Relaxed structures from a DFT study of the aqueous equilibrium [WO2Cl(OH)(H2O)2] ⇌ [WO2Cl(OH)2(H2O)]⁻ + H⁺

They can include metastable forms and fragments. Learned potentials proposed many of the starting structures.

A dissolved species (1 Cl, 5 H, 5 O and 1 W atoms, singlet), relaxed in B3LYP-D4 in a continuum of water:
12
pbc="F F F"
W 0.279 0.429 -0.948
Cl -1.845 1.532 -0.66
O 0.352 1.076 1.276
O 1.171 1.818 -1.452
O -0.132 -0.38 -2.42
O 1.756 -0.606 -0.289
O -0.855 -1.319 0.128
H -1.705 -1.597 -0.252
H 1.588 -1.542 -0.091
H -0.45 1.35 1.75
H -1 -1.244 1.086
H 0.841 0.483 1.871

A dissolved species (1 Cl, 3 H, 4 O and 1 W atoms, singlet), relaxed in B3LYP-D4 in a continuum of water:
9
pbc="F F F"
W -0.591 0.206 -0.75
Cl -2.04 -1.5 -0.066
O 0.724 -0.976 0.811
O -1.739 1.093 -1.683
O 0.557 -0.366 -1.899
O 0.065 1.662 0.272
H 1.668 -0.741 0.794
H 0.463 -0.939 1.747
H 0.893 1.559 0.774

A dissolved species (1 Cl, 3 H, 4 O and 1 W atoms, singlet), relaxed in B3LYP-D4 in a continuum of water:
9
pbc="F F F"
W 0.296 0.798 0.189
Cl -1.575 1.047 1.669
O -0.822 -1.1 -0.019
O -0.119 2.035 -0.933
O 1.448 1.474 1.276
O 1.507 -0.3 -0.8
H -1.586 -1.336 0.537
H -0.366 -1.919 -0.282
H 1.217 -0.7 -1.639

A dissolved species (1 Cl, 1 H, 3 O and 1 W atoms, singlet), relaxed in B3LYP-D4 in a continuum of water:
6
pbc="F F F"
W 0.372 0.102 -0.068
Cl 0.804 1.727 1.496
O 0.16 0.864 -1.592
O -1.103 -0.955 0.373
O 1.749 -0.924 -0.182
H -1.982 -0.814 -0.026

A dissolved species with 12 outer waters (1 Cl, 29 H, 17 O and 1 W atoms, singlet), relaxed in B3LYP-D4 in a continuum of water:
48
pbc="F F F"
W -1.377 -1.546 -1.812
Cl -3.384 -0.158 -1.91
O -0.499 0.557 -1.533
O -1.026 -1.42 -3.508
O -2.25 -3.037 -1.667
O 0.343 -2.059 -1.176
O -1.695 -1.162 0.418
H -2.457 -0.605 0.748
H 0.443 -2.68 -0.38
H -1.013 1.298 -1.103
H -0.89 -0.796 0.887
H 0.381 0.545 -1.095
O -0.105 4.333 -1.961
H 0.616 4.701 -1.428
H -0.65 3.812 -1.327
O -1.35 1.945 2.21
H -1.142 2.529 2.955
H -0.637 1.261 2.174
O 3.955 -0.945 1.242
H 3.34 -0.542 0.581
H 4.398 -0.193 1.665
O 0.658 2.19 -3.574
H 0.169 1.506 -3.074
H 0.449 3.014 -3.072
O -1.673 2.652 -0.395
H -1.566 2.511 0.58
H -2.629 2.711 -0.547
O 3.102 1.303 -2.703
H 2.267 1.699 -3.065
H 3.663 2.058 -2.472
O -3.538 0.381 1.577
H -2.88 1.038 1.903
H -4.082 0.866 0.937
O 0.667 -3.679 0.856
H 1.154 -3.176 1.549
H -0.243 -3.787 1.217
O 0.391 -0.077 1.704
H 0.858 -0.756 2.244
H 1.027 0.141 0.992
O 2.076 -0.002 -0.56
H 2.515 0.455 -1.326
H 1.703 -0.844 -0.904
O 1.975 -2.079 2.71
H 2.225 -2.348 3.607
H 2.793 -1.708 2.287
O -1.983 -3.651 1.666
H -2.095 -3.504 2.617
H -2.001 -2.753 1.265

A dissolved species with 12 outer waters (1 Cl, 29 H, 17 O and 1 W atoms, singlet), relaxed in B3LYP-D4 in a continuum of water:
48
pbc="F F F"
W 0.65 0.562 -2.069
Cl -1.378 1.898 -1.97
O 1.169 1.89 -0.368
O 1.415 1.606 -3.227
O -0.064 -0.707 -3.039
O 2.236 -0.311 -1.451
O -0.348 -0.458 -0.315
H -1.273 -0.797 -0.482
H 2.153 -1.104 -0.898
H 0.466 2.408 0.112
H -0.373 -0.019 0.591
H 1.695 1.428 0.353
O -0.656 3.154 1.149
H -1.431 3.51 0.688
H -0.271 3.908 1.664
O 0.461 5.196 2.57
H 1.355 5.396 2.249
H 0.585 4.966 3.504
O 3.119 -1.942 1.351
H 3.365 -2.379 2.181
H 2.3 -2.403 1.046
O 2.284 0.684 1.721
H 2.62 -0.233 1.579
H 1.377 0.56 2.077
O -2.132 -1.199 3.282
H -2.084 -1.936 2.62
H -3.074 -0.981 3.347
O -2.456 -2.059 -3.332
H -1.604 -1.569 -3.363
H -3.041 -1.592 -3.948
O -0.446 0.573 2.099
H -1.138 0.06 2.585
H -0.749 1.496 1.963
O -2.778 -1.493 -0.71
H -2.791 -1.717 -1.678
H -3.51 -0.874 -0.568
O 0.727 -3.419 -2.365
H 0.011 -3.996 -2.672
H 0.447 -2.519 -2.628
O 0.735 -2.917 0.375
H 0.787 -3.279 -0.54
H 0.383 -2.013 0.211
O 2.297 4.21 -2.494
H 2.01 3.314 -2.766
H 2.226 4.19 -1.527
O -1.944 -3.171 1.364
H -2.332 -2.672 0.612
H -0.997 -3.249 1.117

A dissolved species (1 Cl, 4 H, 5 O and 1 W atoms, charge -1, singlet), relaxed in B3LYP-D4 in a continuum of water:
11
pbc="F F F"
W 0.544 -0.324 0.667
Cl -0.353 2.132 0.247
O 1.332 0.091 2.164
O -0.63 -0.563 -1.463
O 0.864 -2.023 0.469
O 1.859 0.317 -0.617
O -1.296 -0.513 1.278
H 1.839 1.261 -0.835
H -0.818 0.302 -1.864
H -1.503 -0.972 -1.339
H -1.837 0.291 1.294

A dissolved species (1 Cl, 2 H, 4 O and 1 W atoms, charge -1, singlet), relaxed in B3LYP-D4 in a continuum of water:
8
pbc="F F F"
W 0.296 0.066 0.44
Cl -0.942 0.325 -1.847
O 0.823 -0.668 1.924
O 1.322 -1.133 -0.678
O -1.533 0.273 1.031
O 1.042 1.631 0.398
H 1.162 -1.069 -1.633
H -2.169 0.575 0.363

A dissolved species (1 Cl, 3 O and 1 W atoms, charge -1, singlet), relaxed in B3LYP-D4 in a continuum of water:
5
pbc="F F F"
W -0.032 0.09 -0.05
Cl 0.658 -1.854 1.035
O 1.061 1.407 0.332
O -0.037 -0.164 -1.786
O -1.651 0.521 0.469

A dissolved species (1 Cl, 2 H, 4 O and 1 W atoms, charge -1, singlet), relaxed in B3LYP-D4 in a continuum of water:
8
pbc="F F F"
W -0.377 -0.296 0.081
Cl -0.95 1.031 2.121
O -2.057 -0.338 -0.375
O 0.035 -1.678 1.056
O 0.315 -0.837 -1.635
O 0.868 1.225 -0.134
H 1.274 -0.977 -1.703
H 0.892 1.87 0.589

A dissolved species (1 Cl, 4 H, 5 O and 1 W atoms, charge -1, singlet), relaxed in B3LYP-D4 in a continuum of water:
11
pbc="F F F"
W -0.145 0.237 -0.893
Cl 0.365 2.508 0.044
O 0.893 -0.616 1.151
O -0.64 -1.628 -1.03
O -1.592 0.396 0.501
O -0.962 0.794 -2.319
O 1.548 0.16 -1.364
H -1.559 1.146 1.111
H -0.136 -2.243 -0.472
H 1.811 -0.34 1.298
H 0.418 -0.414 1.973

A dissolved species with 12 outer waters (1 Cl, 28 H, 17 O and 1 W atoms, charge -1, singlet), relaxed in B3LYP-D4 in a continuum of water:
47
pbc="F F F"
W -0.482 -0.454 0.812
Cl -0.646 2.395 0.523
O 0.409 -0.127 2.278
O -1.656 -0.33 -1.148
O -0.577 -2.181 0.738
O 0.922 -0.145 -0.467
O -2.276 -0.112 1.531
H 1.504 0.666 -0.473
H -1.388 0.385 -1.776
H -2.64 -0.275 -1.049
H -2.409 0.668 2.128
O 0.015 -3.711 -2.319
H 0.122 -4.275 -3.099
H 0.354 -2.821 -2.597
O -4.248 -0.253 -0.348
H -4.685 0.602 -0.478
H -3.716 -0.148 0.477
O 0.997 -1.24 -2.941
H 0.961 -0.814 -2.047
H 0.362 -0.741 -3.475
O -0.83 1.852 -2.569
H -1.523 2.299 -3.08
H -0.816 2.306 -1.698
O -2.502 2.125 3.069
H -1.981 2.607 2.396
H -3.383 2.529 3.039
O -3.447 -2.332 2.737
H -3.03 -1.546 2.316
H -4.382 -2.094 2.818
O 2.992 -2.587 1.044
H 3.907 -2.672 0.737
H 2.501 -3.292 0.558
O 2.427 2.055 -0.621
H 2.288 2.218 -1.587
H 1.789 2.642 -0.181
O 1.559 -4.585 -0.23
H 1.016 -4.283 -1.002
H 2.144 -5.27 -0.589
O 1.819 2.28 -3.292
H 0.851 2.158 -3.154
H 1.91 3.166 -3.675
O 1.501 2.274 3.061
H 1.031 2.82 2.408
H 1.151 1.373 2.875
O 4.193 2.241 2.423
H 4.656 2.365 3.264
H 3.235 2.257 2.662

A dissolved species with 12 outer waters (1 Cl, 28 H, 17 O and 1 W atoms, charge -1, singlet), relaxed in B3LYP-D4 in a continuum of water:
47
pbc="F F F"
W -0.777 -0.546 0.966
Cl -0.934 2.278 1.255
O -0.672 -0.616 2.719
O -0.879 0.047 -1.222
O -0.66 -2.228 0.494
O 1.043 -0.037 0.606
O -2.66 -0.292 0.804
H 1.48 0.797 0.919
H -0.544 0.926 -1.518
H -1.718 -0.159 -1.719
H -3.106 0.469 0.357
O 1.407 -3.223 -1.166
H 1.856 -2.391 -1.426
H 0.719 -2.923 -0.535
O 0.09 2.555 -1.711
H -0.213 2.798 -0.81
H -0.396 3.137 -2.316
O 2.368 2.239 1.212
H 2.657 2.342 0.268
H 1.594 2.82 1.307
O -2.376 -3.256 -1.537
H -1.85 -2.94 -0.773
H -1.692 -3.593 -2.163
O 2.682 1.197 3.843
H 2.737 1.531 2.925
H 1.753 1.394 4.105
O 2.865 2.282 -1.483
H 2.918 1.315 -1.629
H 1.923 2.482 -1.678
O -3.079 -0.804 -2.471
H -3.012 -0.797 -3.438
H -2.895 -1.744 -2.204
O -0.05 1.516 4.381
H -0.324 2.224 3.773
H -0.302 0.703 3.887
O 2.34 -0.572 -1.715
H 1.824 -0.375 -0.891
H 1.713 -0.407 -2.436
O 1.932 -1.515 3.645
H 1.021 -1.348 3.336
H 2.31 -0.609 3.709
O -0.268 -4.1 -3.144
H -0.169 -3.525 -3.918
H 0.407 -3.775 -2.494
O -3.657 1.972 -0.326
H -2.933 2.448 0.129
H -4.471 2.304 0.084
